Relaxed crystal structures

Sn2NbS2 (R3m), relaxed in r2SCAN:
{"group": "R3m", "cell": {"a": 3.357, "c": 34.176}, "sites": [["Nb", "3a", 0, 0, 0], ["S", "3a", 0, 0, 0.3785], ["S", "3a", 0, 0, 0.2882], ["Sn", "3a", 0, 0, 0.4578], ["Sn", "3a", 0, 0, 0.2092]]}

Hg4Nb3S6 (P-62m), relaxed in r2SCAN:
{"group": "P-62m", "cell": {"a": 5.863, "c": 9.011}, "sites": [["Hg", "1a", 0, 0, 0], ["Hg", "3f", 0.5038, 0, 0], ["Nb", "1b", 0, 0, 0.5], ["Nb", "2d", "1/3", "2/3", 0.5], ["S", "6i", 0.3351, 0, 0.3295]]}

Hg4Nb3S6 (P-62m), relaxed in r2SCAN+rVV10:
{"group": "P-62m", "cell": {"a": 5.832, "c": 8.844}, "sites": [["Hg", "1a", 0, 0, 0], ["Hg", "3f", 0.5049, 0, 0], ["Nb", "1b", 0, 0, 0.5], ["Nb", "2d", "1/3", "2/3", 0.5], ["S", "6i", 0.3352, 0, 0.3257]]}

HgNbS2 (P-6m2), relaxed in r2SCAN:
{"group": "P-6m2", "cell": {"a": 3.326, "c": 9.229}, "sites": [["Hg", "1a", 0, 0, 0], ["Nb", "1d", "1/3", "2/3", 0.5], ["S", "2g", 0, 0, 0.3317]]}

ThGeS (P4/nmm), relaxed in r2SCAN+rVV10:
{"group": "P4/nmm", "origin": 2, "cell": {"a": 3.942, "c": 8.637}, "sites": [["Ge", "2a", 0.75, 0.25, 0], ["Th", "2c", 0.25, 0.25, 0.2829], ["S", "2c", 0.25, 0.25, 0.6276]]}

YGeS (P4/nmm), relaxed in r2SCAN:
{"group": "P4/nmm", "origin": 2, "cell": {"a": 3.769, "c": 8.843}, "sites": [["Ge", "2a", 0.75, 0.25, 0], ["Y", "2c", 0.25, 0.25, 0.2961], ["S", "2c", 0.25, 0.25, 0.6225]]}

AcGeS (P4/nmm), relaxed in r2SCAN+rVV10:
{"group": "P4/nmm", "origin": 2, "cell": {"a": 4.062, "c": 9.587}, "sites": [["Ge", "2a", 0.75, 0.25, 0], ["Ac", "2c", 0.25, 0.25, 0.2972], ["S", "2c", 0.25, 0.25, 0.6204]]}

Ac3Ge2S3 (I4/mmm), relaxed in r2SCAN+rVV10:
{"group": "I4/mmm", "cell": {"a": 4.142, "c": 25.925}, "sites": [["Ge", "4d", 0, 0.5, 0.25], ["Ac", "2a", 0, 0, 0], ["Ac", "4e", 0, 0, 0.3515], ["S", "2b", 0, 0, 0.5], ["S", "4e", 0, 0, 0.1132]]}

Y3Ge2S3 (I4/mmm), relaxed in r2SCAN+rVV10:
{"group": "I4/mmm", "cell": {"a": 3.789, "c": 23.984}, "sites": [["Ge", "4d", 0, 0.5, 0.25], ["Y", "2a", 0, 0, 0], ["Y", "4e", 0, 0, 0.351], ["S", "2b", 0, 0, 0.5], ["S", "4e", 0, 0, 0.1127]]}
